Relaxed point defects in KRbNb2O6 (P4mm)

Each is one defect in a periodic cell, named by the atoms that it adds and removes. Nearby atoms may have rearranged, and its site needn't be the most stable one. Unless it was free, the lattice is the bulk crystal's, which may come from another functional.

One O vacancy (K8Nb16O47Rb8, charge +2), loosely relaxed in r2SCAN:
79
Lattice="-11.28 0 0 0 -11.28 0 -5.64 -5.64 8.4016" pbc="T T T"
K -11.227 -5.65 0.005
K -5.675 -5.647 0.012
Nb -8.44 -11.305 1.646
O -9.864 -12.611 2.043
O -7.088 -12.626 2.035
O -7.101 -9.896 2.041
O -4.269 -9.867 1.964
O -1.405 -9.861 1.959
O -9.901 -7.03 1.963
O -7.054 -7.033 1.971
O -4.256 -7.011 2.007
O -1.418 -7.018 2.021
O -9.892 -4.212 1.97
O -7.063 -4.208 1.962
O -4.249 -4.23 2.011
O -1.424 -4.223 2.008
O -4.274 -1.374 1.954
O -1.4 -1.38 1.965
O -9.853 -9.905 2.053
Nb -2.792 -5.676 2.141
Nb -2.795 -11.312 2.152
Nb -11.244 -8.499 2.179
Nb -5.62 -8.494 2.178
Nb -8.43 -5.668 2.161
Nb -11.254 -2.848 2.177
Nb -5.615 -2.847 2.18
O -2.83 -11.277 4.012
O -11.281 -8.462 4.032
O -5.651 -8.462 4.03
O -8.467 -5.631 4.021
O -11.281 -2.804 4.031
O -5.65 -2.806 4.034
Rb -8.454 -14.054 4.15
O -2.83 -5.634 4.098
K -11.292 -11.29 4.168
K -5.627 -11.29 4.17
Rb -8.454 -8.504 4.156
Rb -2.816 -8.503 4.155
K -11.228 -5.648 4.164
K -5.669 -5.647 4.172
Rb -2.818 -2.795 4.158
O -9.869 -12.618 6.138
O -7.098 -9.897 6.142
O -9.905 -7.03 6.149
Nb -14.059 -5.668 6.092
O -12.685 -12.665 6.163
O -4.271 -12.657 6.157
O -7.087 -12.63 6.158
O -12.69 -9.863 6.153
O -9.86 -9.906 6.156
O -4.269 -9.872 6.167
O -12.701 -7.023 6.179
O -7.056 -7.036 6.16
O -4.257 -7.02 6.168
O -12.705 -4.231 6.167
O -9.896 -4.214 6.161
O -7.066 -4.21 6.152
O -4.253 -4.234 6.185
Nb -8.431 -5.668 6.34
Nb -11.24 -14.113 6.361
Nb -5.613 -14.13 6.365
Nb -14.075 -11.312 6.351
Nb -11.242 -8.502 6.36
Nb -5.613 -8.488 6.364
Nb -8.431 -11.3 6.548
O -11.284 -14.086 8.219
O -5.647 -14.092 8.226
O -14.106 -11.276 8.214
O -11.28 -8.464 8.217
O -5.648 -8.453 8.224
O -14.101 -5.642 8.208
O -8.468 -5.635 8.206
Rb -14.092 -14.073 8.329
Rb -14.094 -8.5 8.324
K -11.221 -5.65 8.323
K -5.683 -5.65 8.332
Rb -8.453 -14.137 8.385
O -8.463 -11.276 8.386
Rb -8.455 -8.434 8.387

One Rb vacancy (K8Nb16O48Rb7, charge -1), loosely relaxed in r2SCAN:
79
Lattice="-11.28 0 0 0 -11.28 0 -5.64 -5.64 8.4016" pbc="T T T"
O -9.894 -9.884 1.942
O -7.043 -9.872 1.932
O -9.902 -7.015 1.93
O -7.03 -7.021 1.943
O -1.41 -4.228 1.942
O -4.257 -1.381 1.943
O -4.256 -9.861 1.972
O -1.402 -9.859 1.966
O -4.256 -7.03 1.961
O -1.395 -7.038 1.977
O -9.882 -4.24 1.975
O -7.063 -4.235 1.965
O -4.251 -4.229 1.954
O -9.887 -1.378 1.962
O -7.059 -1.378 1.973
O -1.41 -1.388 1.954
Nb -2.789 -11.284 2.14
Nb -2.796 -5.683 2.14
Nb -11.245 -2.845 2.144
Nb -5.618 -2.839 2.141
Nb -8.436 -11.267 2.195
Nb -11.202 -8.479 2.195
Nb -5.658 -8.489 2.197
Nb -8.431 -5.704 2.194
O -8.465 -11.255 4.04
O -2.823 -11.276 4.004
O -11.261 -8.456 4.042
O -5.662 -8.454 4.04
O -8.461 -5.654 4.041
O -2.823 -5.632 4.004
O -11.288 -2.814 4.007
O -5.643 -2.813 4.006
Rb -2.815 -2.825 4.148
K -11.261 -11.281 4.176
K -5.635 -11.28 4.175
Rb -2.815 -8.465 4.153
K -11.262 -5.654 4.177
K -5.634 -5.656 4.176
Rb -8.457 -2.824 4.155
O -9.901 -12.662 6.141
O -7.05 -12.665 6.149
O -4.258 -12.655 6.142
O -12.694 -9.859 6.142
O -4.258 -7.022 6.139
O -12.698 -4.222 6.143
O -7.055 -4.221 6.141
O -12.692 -12.665 6.155
O -9.898 -9.883 6.178
O -7.055 -9.864 6.157
O -4.253 -9.865 6.153
O -12.687 -7.029 6.153
O -9.905 -7.014 6.161
O -7.037 -7.022 6.173
O -9.891 -4.229 6.152
O -4.249 -4.227 6.154
Nb -8.418 -11.274 6.328
Nb -11.223 -8.498 6.329
Nb -5.628 -8.483 6.33
Nb -14.061 -5.668 6.35
Nb -8.436 -5.709 6.326
Nb -11.233 -14.122 6.352
Nb -5.622 -14.136 6.353
Nb -14.076 -11.308 6.352
O -11.285 -14.092 8.212
O -5.643 -14.095 8.212
O -14.103 -11.275 8.212
O -8.46 -11.277 8.204
O -11.287 -8.455 8.204
O -5.64 -8.453 8.205
O -14.102 -5.636 8.209
O -8.461 -5.634 8.201
Rb -8.454 -8.466 8.35
Rb -14.094 -14.106 8.355
Rb -8.453 -14.107 8.357
K -11.267 -11.291 8.375
K -5.627 -11.291 8.372
Rb -14.092 -8.466 8.357
K -11.265 -5.648 8.373
K -5.626 -5.647 8.375

One Nb vacancy (K8Nb15O48Rb8, charge -5), loosely relaxed in r2SCAN:
79
Lattice="-11.28 0 0 0 -11.28 0 -5.64 -5.64 8.4016" pbc="T T T"
Rb -8.458 -8.592 0.043
Rb -8.457 -2.699 0.04
K -11.116 -11.283 0.078
K -5.789 -11.285 0.077
O -4.24 -7.027 1.929
O -1.401 -7.033 1.936
O -4.233 -4.244 1.931
O -1.408 -4.24 1.931
O -4.201 -9.875 1.984
O -1.444 -9.875 1.969
O -10 -9.785 1.96
O -6.927 -9.783 1.955
O -9.882 -7.003 1.967
O -7.04 -7.004 1.984
Nb -2.821 -5.639 2.007
O -9.884 -4.269 1.984
O -7.042 -4.265 1.967
O -10.006 -1.487 1.953
O -6.924 -1.488 1.957
O -4.205 -1.391 1.969
O -1.445 -1.397 1.987
Nb -2.804 -11.293 2.186
Nb -11.238 -8.506 2.183
Nb -5.661 -8.519 2.181
Nb -8.443 -5.654 2.175
Nb -11.227 -2.792 2.183
Nb -5.673 -2.777 2.179
O -2.823 -5.635 3.984
Rb -8.459 -13.953 4.067
K -11.096 -11.285 4.058
K -5.821 -11.283 4.06
O -2.825 -11.273 4.063
Rb -8.458 -8.607 4.067
O -11.286 -8.456 4.092
O -5.644 -8.46 4.09
Rb -2.818 -8.448 4.116
K -11.295 -5.643 4.117
O -8.465 -5.631 4.05
K -5.614 -5.641 4.116
O -11.286 -2.813 4.093
O -5.644 -2.808 4.086
Rb -2.82 -2.834 4.117
O -8.47 -11.276 4.418
O -12.67 -7.042 6.099
O -9.886 -7.017 6.139
O -4.282 -7.029 6.088
O -12.687 -4.202 6.092
O -7.072 -4.219 6.136
O -4.267 -4.213 6.102
O -12.702 -12.667 6.179
O -4.252 -12.651 6.159
Nb -8.441 -11.298 6.238
O -12.708 -9.865 6.164
O -4.237 -9.871 6.174
O -7.058 -7.024 6.153
Nb -14.082 -5.658 6.192
O -9.881 -4.235 6.153
Nb -11.247 -14.139 6.341
Nb -5.621 -14.119 6.341
O -9.934 -12.68 6.263
O -7.021 -12.692 6.267
O -9.915 -9.848 6.272
O -7.035 -9.832 6.258
Nb -11.265 -8.472 6.338
Nb -5.602 -8.49 6.339
Nb -8.425 -5.672 6.348
Nb -14.066 -11.312 6.364
O -14.106 -5.637 7.991
O -11.296 -14.127 8.213
O -5.63 -14.12 8.21
O -14.105 -11.274 8.233
O -11.297 -8.425 8.209
O -5.629 -8.431 8.211
O -8.464 -5.635 8.214
O -8.461 -11.28 8.315
Rb -8.454 -14.1 8.369
K -11.253 -11.286 8.393
K -5.655 -11.286 8.395
Rb -8.454 -8.468 8.368

One Nb vacancy (K8Nb15O48Rb8, charge -4, atomic moments summing to 0.8 μB), loosely relaxed in r2SCAN:
79
Lattice="-11.28 0 0 0 -11.28 0 -5.64 -5.64 8.4016" pbc="T T T"
K -11.112 -11.284 0.045
K -5.792 -11.286 0.049
Rb -8.456 -8.596 0.024
Rb -8.455 -2.695 0.025
O -4.245 -7.03 1.933
O -1.401 -7.035 1.938
O -4.236 -4.24 1.933
O -1.405 -4.237 1.934
O -4.201 -9.875 1.978
O -1.434 -9.878 1.966
O -9.998 -9.795 1.96
O -6.93 -9.795 1.956
O -9.883 -7.01 1.967
O -7.04 -7.01 1.981
Nb -2.822 -5.639 1.998
O -9.883 -4.266 1.979
O -7.039 -4.265 1.965
O -10.006 -1.474 1.955
O -6.928 -1.476 1.958
O -4.205 -1.396 1.965
O -1.438 -1.398 1.982
Nb -2.808 -11.292 2.183
Nb -11.241 -8.499 2.184
Nb -5.667 -8.517 2.181
Nb -8.443 -5.65 2.172
Nb -11.229 -2.791 2.183
Nb -5.679 -2.774 2.181
O -2.823 -11.272 4.048
O -8.465 -5.632 4.036
O -2.823 -5.635 3.971
Rb -8.457 -13.953 4.083
K -11.102 -11.285 4.089
K -5.817 -11.284 4.084
Rb -8.457 -8.605 4.087
O -11.285 -8.457 4.08
O -5.644 -8.462 4.08
Rb -2.819 -8.448 4.131
K -11.297 -5.641 4.138
K -5.614 -5.64 4.136
O -11.284 -2.812 4.082
O -5.644 -2.809 4.077
Rb -2.822 -2.833 4.131
O -8.471 -11.274 4.419
O -12.669 -7.043 6.095
O -9.885 -7.017 6.14
O -4.283 -7.03 6.086
O -12.685 -4.201 6.089
O -7.071 -4.22 6.138
O -4.269 -4.212 6.101
O -12.701 -12.666 6.179
O -4.252 -12.651 6.159
Nb -8.441 -11.299 6.237
O -12.708 -9.866 6.165
O -4.237 -9.872 6.174
O -7.058 -7.024 6.153
Nb -14.081 -5.658 6.192
O -9.88 -4.235 6.153
Nb -5.623 -14.117 6.348
O -9.934 -12.68 6.262
O -7.022 -12.691 6.267
O -9.916 -9.848 6.272
O -7.035 -9.833 6.258
Nb -11.265 -8.471 6.348
Nb -5.602 -8.492 6.35
Nb -11.245 -14.14 6.351
Nb -14.067 -11.313 6.375
Nb -8.425 -5.671 6.359
O -14.107 -5.637 7.988
O -11.297 -14.127 8.222
O -5.628 -14.121 8.218
O -14.105 -11.275 8.244
O -11.297 -8.425 8.217
O -5.627 -8.43 8.22
O -8.461 -5.635 8.226
Rb -8.454 -14.093 8.35
O -8.462 -11.28 8.328
K -11.246 -11.287 8.371
K -5.661 -11.287 8.371
Rb -8.453 -8.473 8.352

One interstitial O atom (K8Nb16O49Rb8, charge -2), loosely relaxed in r2SCAN:
81
Lattice="-11.28 0 0 0 -11.28 0 -5.64 -5.64 8.4016" pbc="T T T"
K -11.27 -11.297 0.033
K -5.639 -5.67 0.031
Rb -2.833 -2.825 0.019
K -11.299 -5.635 0.053
O -6.271 -10.658 2.043
O -10.022 -9.951 1.969
O -1.415 -9.883 1.966
O -4.096 -9.784 1.982
O -7.806 -9.118 2.04
O -9.883 -7.048 1.97
O -4.253 -7.039 2.003
O -1.406 -7.041 1.985
O -6.978 -6.898 1.989
O -9.901 -4.244 1.984
O -7.057 -4.237 1.966
O -4.265 -4.24 1.982
O -1.42 -4.242 1.998
O -7.149 -1.554 1.979
O -9.901 -1.404 1.999
O -4.266 -1.39 1.967
O -1.425 -1.397 1.98
Nb -8.238 -11.071 2.147
Nb -2.856 -11.255 2.183
Nb -5.855 -8.689 2.151
Nb -11.265 -8.505 2.181
Nb -8.436 -5.67 2.185
Nb -2.876 -5.687 2.19
Nb -11.243 -2.773 2.185
Nb -5.681 -2.797 2.183
O -8.402 -11.195 4.012
O -5.731 -8.534 4.02
Rb -8.488 -14.055 4.145
K -11.242 -11.285 4.135
O -2.84 -11.268 4.064
O -11.317 -8.454 4.062
K -5.65 -5.687 4.14
K -11.308 -5.629 4.132
O -8.486 -5.613 4.067
O -2.858 -5.638 4.086
O -11.299 -2.799 4.081
O -5.668 -2.815 4.065
Rb -2.838 -2.821 4.13
Rb -2.873 -8.449 4.15
K -5.603 -11.334 4.348
Rb -8.546 -8.383 4.341
O -12.726 -9.846 6.149
O -12.719 -4.213 6.128
O -7.087 -4.208 6.148
O -9.918 -12.655 6.179
O -7.081 -12.662 6.184
O -4.274 -12.658 6.171
O -12.698 -12.648 6.175
O -9.924 -9.88 6.194
O -7.083 -9.852 6.218
O -4.267 -9.853 6.188
O -12.715 -7.025 6.181
O -9.938 -6.995 6.196
O -7.048 -7.004 6.192
O -4.277 -7.014 6.186
O -9.908 -4.215 6.182
O -4.285 -4.236 6.179
Nb -11.279 -14.128 6.346
Nb -5.647 -14.13 6.347
Nb -14.086 -11.294 6.345
Nb -14.09 -5.663 6.347
Nb -8.458 -11.304 6.379
Nb -11.285 -8.496 6.357
Nb -5.638 -8.486 6.373
Nb -8.443 -5.653 6.352
O -11.359 -14.149 8.229
O -5.688 -14.088 8.209
Rb -14.191 -14.026 8.207
O -8.487 -11.277 8.23
O -14.119 -11.248 8.209
O -11.314 -8.47 8.217
O -5.663 -8.448 8.226
K -11.213 -5.721 8.216
O -14.059 -5.58 8.233
O -8.464 -5.623 8.213
Rb -8.487 -14.086 8.389
Rb -14.135 -8.451 8.392

One interstitial O atom (K8Nb16O49Rb8, charge -1, atomic moments summing to 0.9 μB), loosely relaxed in r2SCAN:
81
Lattice="-11.28 0 0 0 -11.28 0 -5.64 -5.64 8.4016" pbc="T T T"
K -11.281 -11.288 0.015
K -5.646 -5.655 0.016
K -11.292 -5.643 0.039
Rb -2.837 -2.82 0.013
O -6.357 -10.577 2.022
O -10.014 -9.952 1.989
O -1.412 -9.879 1.965
O -4.102 -9.777 1.989
O -7.7 -9.231 2.02
O -9.872 -7.063 1.965
O -4.274 -7.047 1.995
O -1.415 -7.033 1.986
O -6.982 -6.919 1.99
O -9.902 -4.239 1.987
O -7.057 -4.242 1.965
O -4.262 -4.234 1.985
O -1.42 -4.236 1.998
O -7.159 -1.552 1.988
O -9.888 -1.381 1.995
O -4.293 -1.362 1.967
O -1.421 -1.392 1.984
Nb -2.845 -11.259 2.181
Nb -8.353 -11.187 2.161
Nb -5.743 -8.579 2.161
Nb -11.273 -8.496 2.18
Nb -8.44 -5.664 2.18
Nb -2.858 -5.673 2.184
Nb -11.258 -2.792 2.183
Nb -5.678 -2.811 2.181
O -8.426 -11.225 4.016
O -5.708 -8.508 4.017
O -2.842 -11.268 4.056
O -11.313 -8.449 4.054
O -8.486 -5.621 4.054
O -2.859 -5.637 4.063
O -11.297 -2.796 4.062
O -5.668 -2.812 4.056
Rb -2.836 -2.819 4.141
K -11.269 -11.283 4.162
Rb -2.856 -8.449 4.165
K -5.652 -5.666 4.161
K -11.302 -5.633 4.15
Rb -8.487 -2.798 4.163
K -5.614 -11.321 4.328
Rb -8.531 -8.405 4.304
O -12.719 -4.215 6.135
O -9.918 -12.652 6.18
O -7.079 -12.658 6.187
O -4.278 -12.655 6.167
O -12.701 -12.65 6.174
O -9.919 -9.877 6.19
O -7.082 -9.851 6.208
O -4.273 -9.852 6.188
O -12.723 -9.849 6.153
O -12.714 -7.021 6.178
O -9.929 -7.004 6.186
O -7.054 -7.012 6.189
O -4.28 -7.014 6.181
O -9.911 -4.218 6.179
O -7.085 -4.21 6.152
O -4.282 -4.231 6.173
Nb -11.277 -14.128 6.357
Nb -5.644 -14.13 6.353
Nb -14.088 -11.294 6.353
Nb -8.456 -11.303 6.391
Nb -11.282 -8.495 6.361
Nb -5.636 -8.483 6.391
Nb -14.091 -5.663 6.356
Nb -8.442 -5.656 6.36
O -11.344 -14.134 8.233
O -5.682 -14.092 8.215
Rb -14.181 -14.033 8.217
O -14.122 -11.253 8.215
O -8.489 -11.273 8.243
O -11.31 -8.465 8.22
O -5.662 -8.445 8.244
K -11.221 -5.716 8.212
O -14.08 -5.591 8.233
O -8.47 -5.625 8.22
Rb -8.477 -14.09 8.38
Rb -14.127 -8.459 8.38

One interstitial Rb atom (K8Nb16O48Rb9, charge +1), loosely relaxed in r2SCAN:
81
Lattice="-11.28 0 0 0 -11.28 0 -5.64 -5.64 8.4016" pbc="T T T"
K -5.604 -5.617 0.001
O -9.829 -4.212 1.849
O -9.809 -9.757 1.887
O -7.001 -9.827 1.916
O -4.238 -9.82 1.895
O -1.405 -6.995 1.875
O -9.871 -6.935 1.898
O -1.417 -4.226 1.881
O -7.021 -1.373 1.887
O -4.269 -1.377 1.892
O -1.431 -1.393 1.918
O -9.887 -12.6 1.982
Nb -2.797 -11.258 2.042
O -1.363 -9.841 1.956
O -7.022 -6.996 1.993
O -4.24 -7 1.96
O -7.043 -4.187 1.952
O -4.248 -4.222 1.966
Nb -11.19 -2.893 2.034
Nb -8.341 -11.282 2.081
Nb -11.218 -8.379 2.063
Nb -2.773 -5.658 2.137
Nb -5.598 -2.818 2.14
Nb -5.571 -8.463 2.178
Nb -8.39 -5.63 2.172
O -3.003 -11.195 3.89
O -11.26 -8.225 3.933
O -11.17 -3.078 3.881
O -8.246 -11.25 3.956
O -2.778 -5.653 4.012
O -5.663 -2.766 4.016
Rb -10.693 -10.663 4.106
O -5.602 -8.451 4.058
Rb -8.391 -8.4 4.149
O -8.469 -5.588 4.051
Rb -2.997 -3.001 4.116
Rb -8.451 -14.062 4.153
K -5.595 -11.267 4.176
Rb -14.039 -8.466 4.152
K -11.251 -5.63 4.187
K -5.61 -5.63 4.166
K -12.369 -12.457 4.332
O -9.966 -12.6 6.107
O -12.625 -9.91 6.132
O -7.029 -4.2 6.148
O -7.055 -12.661 6.186
O -4.234 -12.632 6.163
O -7.015 -9.863 6.183
O -4.211 -9.84 6.207
O -12.672 -7.015 6.19
O -9.887 -6.977 6.181
O -7.024 -7.009 6.152
O -4.226 -6.997 6.151
O -12.671 -4.183 6.161
O -9.858 -4.193 6.227
O -4.244 -4.223 6.172
Nb -5.595 -14.093 6.341
O -9.786 -9.749 6.285
Nb -5.584 -8.451 6.325
Nb -14.055 -5.639 6.346
Nb -8.391 -5.638 6.332
Nb -8.389 -11.277 6.387
Nb -11.234 -8.417 6.407
Nb -11.204 -14.144 6.498
Nb -14.084 -11.257 6.503
O -12.75 -12.703 6.572
O -5.626 -14.049 8.201
O -8.465 -11.279 8.227
O -11.289 -8.429 8.246
O -5.618 -8.414 8.198
O -14.073 -5.607 8.208
O -8.432 -5.604 8.202
O -11.209 -14.107 8.321
K -5.634 -11.254 8.349
O -14.13 -11.184 8.322
Rb -14.076 -8.408 8.344
K -16.879 -16.893 8.383
Rb -14.082 -14.09 8.39
Rb -8.407 -14.088 8.353
Rb -8.429 -8.437 8.354
K -11.237 -5.635 8.369

One interstitial K atom (K9Nb16O48Rb8, charge +1), loosely relaxed in r2SCAN:
81
Lattice="-11.28 0 0 0 -11.28 0 -5.64 -5.64 8.4016" pbc="T T T"
K -5.63 -5.649 0.054
O -9.813 -1.47 1.731
O -9.826 -9.782 1.758
O -1.48 -9.801 1.775
O -1.496 -1.454 1.762
O -4.255 -7.024 1.947
O -7.055 -4.224 1.947
O -7.036 -9.872 1.954
O -4.269 -9.876 1.965
O -9.905 -6.994 1.958
O -7.049 -7.034 1.957
O -1.404 -7.011 1.965
O -9.896 -4.255 1.975
O -4.245 -4.231 1.957
O -1.408 -4.244 1.954
O -7.025 -1.384 1.973
O -4.285 -1.374 1.957
Nb -8.381 -11.308 2.058
Nb -2.834 -11.309 2.069
Nb -11.248 -8.443 2.069
Nb -11.246 -2.892 2.061
Nb -5.607 -8.479 2.163
Nb -8.423 -5.669 2.162
Nb -2.795 -5.668 2.163
Nb -5.608 -2.855 2.162
K -11.256 -11.299 2.884
O -8.628 -11.278 3.918
O -2.675 -11.28 3.936
O -11.28 -8.604 3.934
O -11.283 -2.651 3.921
O -5.643 -8.45 4.024
O -8.458 -5.637 4.025
O -2.829 -5.635 4.024
O -5.642 -2.82 4.024
K -5.626 -11.289 4.143
Rb -8.482 -8.495 4.14
Rb -2.783 -8.496 4.143
K -11.269 -5.652 4.143
Rb -8.479 -2.8 4.138
Rb -2.786 -2.797 4.14
K -5.628 -5.65 4.165
K -11.283 -11.276 5.236
O -7.031 -12.644 6.115
O -4.272 -12.638 6.111
O -7.045 -9.881 6.103
O -4.262 -9.886 6.121
O -12.671 -7.016 6.12
O -9.92 -7.008 6.11
O -7.054 -7.034 6.148
O -4.253 -7.025 6.137
O -12.677 -4.234 6.103
O -9.912 -4.247 6.116
O -7.06 -4.219 6.134
O -4.244 -4.224 6.149
Nb -5.616 -14.126 6.309
O -12.776 -12.739 6.333
O -9.809 -12.749 6.311
O -12.771 -9.789 6.322
O -9.821 -9.786 6.327
Nb -5.616 -8.488 6.311
Nb -14.073 -5.666 6.311
Nb -8.434 -5.665 6.308
Nb -11.255 -14.185 6.41
Nb -14.143 -11.305 6.424
Nb -8.377 -11.304 6.409
Nb -11.254 -8.419 6.422
O -5.65 -14.038 8.163
O -5.648 -8.51 8.169
O -14.049 -5.632 8.17
O -8.519 -5.631 8.163
K -5.632 -5.648 8.215
O -11.283 -14.17 8.257
Rb -14.088 -14.102 8.334
Rb -8.459 -14.102 8.335
O -14.186 -11.275 8.272
O -8.389 -11.276 8.256
Rb -14.087 -8.474 8.333
Rb -8.458 -8.472 8.334
O -11.285 -8.374 8.27
K -5.637 -11.292 8.374
K -11.265 -5.642 8.373

One interstitial Nb atom (K8Nb17O48Rb8, charge +5), loosely relaxed in r2SCAN:
81
Lattice="-11.28 0 0 0 -11.28 0 -5.64 -5.64 8.4016" pbc="T T T"
O -5.629 -8.541 0.013
Rb -2.761 -8.51 0.008
O -2.733 -5.64 0.01
K -5.64 -5.632 0.058
O -10 -1.263 1.278
O -9.987 -9.951 1.694
O -1.314 -1.276 1.701
Nb -8.193 -11.282 1.803
Nb -11.262 -3.066 1.804
O -4.179 -9.852 2.031
O -9.84 -7.055 1.994
O -7.006 -7.071 2.029
O -1.412 -7.083 2.029
O -4.226 -7.037 2.029
O -7.004 -4.259 2.001
O -4.191 -4.257 2.03
O -9.832 -4.238 2.013
O -7.023 -1.432 2.015
O -4.206 -1.424 1.997
O -12.449 -10.094 2.075
O -6.996 -9.881 2.083
O -12.663 -4.266 2.071
Nb -2.922 -11.314 2.172
Nb -5.577 -8.422 2.233
Nb -11.231 -8.34 2.168
Nb -8.359 -5.679 2.204
Nb -2.841 -5.685 2.235
Nb -5.587 -2.907 2.206
Nb -11.027 -11.513 2.437
O -11.14 -13.369 3.492
O -9.181 -11.403 3.493
O -2.73 -11.318 4.011
O -11.225 -8.532 4.005
O -8.457 -5.646 4.041
O -5.612 -2.804 4.043
O -5.61 -8.462 4.1
O -2.793 -5.647 4.098
Rb -13.971 -14.07 4.191
Rb -8.504 -14.036 4.18
K -5.633 -11.316 4.228
Rb -8.481 -8.568 4.182
Rb -14.027 -8.514 4.229
K -11.232 -5.626 4.237
K -5.631 -5.634 4.243
K -11.357 -11.189 4.96
O -7.059 -9.894 6.132
O -12.63 -4.188 6.144
O -7.056 -4.193 6.112
O -7.068 -12.615 6.153
O -4.246 -12.631 6.169
O -4.248 -9.873 6.182
O -12.643 -6.995 6.187
O -9.894 -7.011 6.166
O -7.042 -7.043 6.157
O -4.209 -7.018 6.207
O -9.898 -4.178 6.157
O -4.207 -4.199 6.167
Nb -5.626 -14.107 6.336
O -12.727 -9.796 6.339
O -9.829 -9.843 6.34
Nb -5.653 -8.53 6.272
Nb -14.063 -5.668 6.272
Nb -8.453 -5.648 6.335
O -12.69 -12.696 6.353
O -9.872 -12.659 6.351
Nb -14.119 -11.311 6.473
Nb -11.243 -8.436 6.475
Nb -11.261 -14.145 6.577
Nb -8.436 -11.32 6.58
K -5.695 -5.58 7.916
O -5.671 -14.063 8.195
O -5.687 -8.587 8.213
O -13.948 -5.573 8.217
O -8.475 -5.597 8.193
K -5.604 -11.372 8.338
O -14.146 -11.28 8.325
Rb -14.05 -8.499 8.312
O -11.257 -8.4 8.326
K -11.172 -5.67 8.339
Rb -14.117 -14.086 8.358
Rb -8.457 -8.432 8.36

O in place of one Rb atom (K8Nb16O49Rb7, charge +1), loosely relaxed in r2SCAN:
80
Lattice="-11.28 0 0 0 -11.28 0 -5.64 -5.64 8.4016" pbc="T T T"
O -9.926 -9.971 1.816
Nb -11.258 -8.521 1.755
O -7.051 -9.868 1.945
O -9.926 -6.933 1.851
O -1.403 -4.242 1.948
O -4.243 -9.865 1.976
O -1.382 -9.846 1.966
O -1.359 -7.06 2.016
O -7.03 -7.018 1.955
O -4.242 -7.028 1.972
O -9.87 -4.228 1.971
O -7.048 -4.218 2.009
O -4.247 -4.227 2.01
O -9.876 -1.394 1.961
O -7.035 -1.39 2.035
O -4.252 -1.391 1.987
O -1.4 -1.372 1.953
Nb -8.42 -11.275 2.207
Nb -2.813 -11.32 2.158
Nb -5.646 -8.491 2.205
Nb -8.408 -5.688 2.213
Nb -2.785 -5.681 2.167
Nb -5.619 -2.857 2.161
Nb -11.237 -2.846 2.15
O -10.088 -8.376 3.602
O -2.809 -11.273 4.014
O -5.651 -8.457 4.046
O -2.807 -5.639 4.021
O -11.282 -2.812 4.008
O -8.49 -11.226 4.05
Rb -2.796 -8.471 4.15
O -8.467 -5.661 4.055
O -5.632 -2.816 4.101
K -11.263 -11.281 4.172
K -5.638 -11.262 4.191
O -11.297 -8.449 4.181
K -5.627 -5.686 4.188
K -11.26 -5.646 4.176
Rb -14.06 -2.83 4.163
Rb -8.473 -2.82 4.169
O -9.893 -12.651 6.144
O -4.243 -7.016 6.142
O -12.686 -4.233 6.145
Nb -5.624 -14.14 6.17
O -12.68 -12.655 6.154
O -7.035 -12.669 6.178
O -4.254 -12.661 6.174
O -9.907 -9.862 6.233
O -7.055 -9.864 6.156
O -4.236 -9.866 6.15
O -12.667 -9.84 6.16
O -12.661 -7.051 6.184
O -9.922 -7.03 6.208
O -7.039 -7.019 6.167
O -9.881 -4.235 6.152
O -7.037 -4.211 6.172
O -4.25 -4.212 6.194
Nb -11.237 -14.129 6.35
Nb -8.434 -11.272 6.348
Nb -5.633 -8.492 6.322
Nb -8.451 -5.724 6.343
Nb -14.066 -11.303 6.364
Nb -14.049 -5.688 6.366
Nb -11.23 -8.494 6.499
O -11.279 -14.095 8.207
O -14.081 -11.269 8.218
O -8.451 -11.28 8.22
O -5.641 -8.459 8.195
O -14.072 -5.648 8.213
O -8.459 -5.639 8.213
Rb -14.048 -14.106 8.321
Rb -8.485 -14.108 8.327
O -5.632 -14.085 8.26
K -5.635 -11.24 8.314
K -5.631 -5.712 8.302
K -11.266 -16.905 8.398
K -11.258 -11.321 8.396
Rb -14.107 -8.469 8.375
O -11.285 -8.458 8.366
Rb -8.426 -8.473 8.375

O in place of one Rb atom (K8Nb16O49Rb7, charge -1), loosely relaxed in r2SCAN:
80
Lattice="-11.28 0 0 0 -11.28 0 -5.64 -5.64 8.4016" pbc="T T T"
O -9.827 -9.957 1.605
O -7.009 -9.877 1.932
O -9.919 -6.977 1.861
O -12.614 -9.85 2.026
O -4.22 -9.842 1.982
Nb -11.146 -8.522 2.044
O -7.036 -7.026 1.95
O -4.259 -7.017 1.968
O -1.396 -7.031 1.965
O -9.882 -4.236 1.989
O -7.063 -4.237 1.993
O -4.251 -4.218 1.976
O -1.412 -4.22 1.951
O -9.886 -1.396 1.959
O -7.044 -1.386 1.99
O -4.246 -1.366 1.974
O -1.403 -1.375 1.964
Nb -11.227 -2.839 2.15
Nb -2.794 -11.303 2.158
Nb -8.438 -11.246 2.161
Nb -5.642 -8.478 2.201
Nb -8.43 -5.711 2.203
Nb -2.759 -5.69 2.153
Nb -5.626 -2.85 2.171
O -10.195 -8.966 3.706
O -2.816 -11.27 4.021
O -8.501 -11.227 4.01
O -5.652 -8.45 4.048
O -2.808 -5.638 4.023
O -11.281 -2.805 4.016
O -5.637 -2.81 4.049
O -8.479 -5.673 4.052
K -11.285 -11.31 4.196
K -5.649 -11.277 4.177
Rb -2.81 -8.468 4.153
O -11.381 -8.226 4.169
K -5.63 -5.652 4.179
K -11.246 -5.606 4.178
Rb -8.448 -2.813 4.157
Rb -2.81 -2.826 4.154
O -9.894 -12.658 6.137
O -7.073 -9.847 6.143
O -4.256 -7.023 6.14
O -12.684 -4.221 6.136
O -12.69 -12.665 6.162
O -7.054 -12.654 6.161
O -4.265 -12.66 6.159
O -12.704 -9.853 6.18
O -4.263 -9.873 6.154
O -12.68 -7.044 6.173
O -9.899 -7.01 6.243
O -7.034 -7.012 6.178
O -9.878 -4.227 6.16
O -7.052 -4.21 6.157
O -4.253 -4.222 6.184
Nb -5.603 -14.116 6.35
Nb -8.43 -11.262 6.332
O -9.937 -9.887 6.26
Nb -5.63 -8.489 6.325
Nb -14.051 -5.675 6.337
Nb -8.415 -5.693 6.348
Nb -11.223 -14.123 6.351
Nb -14.05 -11.285 6.364
Nb -11.221 -8.463 6.421
O -11.26 -14.087 8.211
O -5.635 -14.083 8.249
O -14.096 -11.268 8.22
O -8.453 -11.274 8.204
O -5.643 -8.461 8.201
O -14.037 -5.674 8.182
O -8.436 -5.613 8.227
Rb -14.035 -14.091 8.308
O -11.297 -8.439 8.288
K -5.629 -5.693 8.326
K -11.253 -16.91 8.395
Rb -8.442 -14.099 8.368
K -11.258 -11.289 8.398
K -5.631 -11.264 8.36
Rb -14.1 -8.467 8.375
Rb -8.442 -8.463 8.375
